Relaxed crystal structures

Hg2Cd2ZnTe5 (I-4m2), relaxed in r2SCAN+rVV10:
{"group": "I-4m2", "cell": {"a": 4.542, "c": 32.374}, "sites": [["Hg", "4e", 0, 0, 0.1985], ["Cd", "4e", 0, 0, 0.4046], ["Zn", "2a", 0, 0, 0], ["Te", "2c", 0, 0.5, 0.25], ["Te", "4f", 0, 0.5, 0.0438], ["Te", "4f", 0, 0.5, 0.6467]]}

Hg2Cd2ZnTe5 (C2), relaxed in r2SCAN+rVV10:
{"group": "C2", "cell": {"a": 14.361, "b": 6.434, "c": 10.169, "beta": 134.92}, "sites": [["Zn", "2a", 0, 0, 0], ["Hg", "4c", 0.2054, 0.0004, 0.8057], ["Cd", "4c", 0.3997, 0.0011, 0.6036], ["Te", "4c", 0.0934, 0.2349, 0.9016], ["Te", "4c", 0.1914, 0.7669, 0.2864], ["Te", "2b", 0, 0.7504, 0.5]]}

AgHg2AlTe4 (I-4), relaxed in r2SCAN+rVV10:
{"group": "I-4", "cell": {"a": 6.38, "c": 12.751}, "sites": [["Ag", "2a", 0, 0, 0], ["Hg", "2b", 0, 0, 0.5], ["Hg", "2c", 0, 0.5, 0.25], ["Al", "2d", 0, 0.5, 0.75], ["Te", "8g", 0.2601, 0.231, 0.1283]]}
